Relaxed surfaces of Sr2Ge (Pnma)

Miller indices refer to the conventional cell with roughly a = 8.2 Å, b = 5.2 Å, c = 9.6 Å. A slab's termination, or an adsorbate's site, needn't be the most stable one. Unless it was free, the lattice is the bulk crystal's, which may come from another functional.

A (010) slab (8 Ge and 16 Sr atoms), relaxed in r2SCAN+rVV10 with the first 12 atoms held:
24
Lattice="7.9958 0 0 0 9.5134 0 0 0 23.075" pbc="T T F"
Sr 2.772 0.744 10.258
Ge 5.979 0.972 10.258
Ge 1.981 3.785 10.258
Sr 6.77 4.013 10.258
Sr 3.849 6.439 10.258
Sr 7.847 7.831 10.258
Sr 0.149 1.683 12.817
Sr 4.147 3.074 12.817
Sr 1.226 5.5 12.817
Ge 6.015 5.728 12.817
Ge 2.017 8.542 12.817
Sr 5.224 8.77 12.817
Sr 0.996 5.912 7.215
Sr 4.994 8.359 7.215
Ge 5.956 5.547 7.802
Ge 1.958 8.723 7.802
Sr 0.146 1.71 7.975
Sr 4.144 3.047 7.975
Sr 3.852 6.467 15.1
Sr 7.85 7.803 15.1
Ge 6.038 0.79 15.273
Ge 2.04 3.967 15.273
Sr 3.002 1.155 15.86
Sr 7 3.602 15.86

A (010) slab (12 Ge and 24 Sr atoms), relaxed in r2SCAN+rVV10 with the first 12 atoms held:
36
Lattice="7.9958 0 0 0 9.5134 0 0 0 28.1917" pbc="T T F"
Sr 0.149 1.683 12.817
Sr 4.147 3.074 12.817
Sr 1.226 5.5 12.817
Ge 6.015 5.728 12.817
Ge 2.017 8.542 12.817
Sr 5.224 8.77 12.817
Sr 2.772 0.744 15.375
Ge 5.979 0.972 15.375
Ge 1.981 3.785 15.375
Sr 6.77 4.013 15.375
Sr 3.849 6.439 15.375
Sr 7.847 7.831 15.375
Sr 1.017 5.906 7.154
Sr 5.015 8.365 7.154
Ge 5.993 5.554 7.808
Ge 1.995 8.716 7.808
Sr 0.21 1.737 7.964
Sr 4.208 3.02 7.964
Ge 5.964 0.953 10.107
Ge 1.966 3.804 10.107
Sr 3.796 6.426 10.126
Sr 7.794 7.844 10.126
Sr 2.833 0.709 10.307
Sr 6.831 4.047 10.307
Sr 1.165 5.466 17.885
Sr 5.163 8.804 17.885
Sr 0.202 1.67 18.066
Sr 4.2 3.087 18.066
Ge 6.03 5.71 18.084
Ge 2.032 8.56 18.084
Sr 3.788 6.494 20.228
Sr 7.786 7.776 20.228
Ge 6.001 0.797 20.384
Ge 2.003 3.96 20.384
Sr 2.981 1.149 21.038
Sr 6.979 3.608 21.038
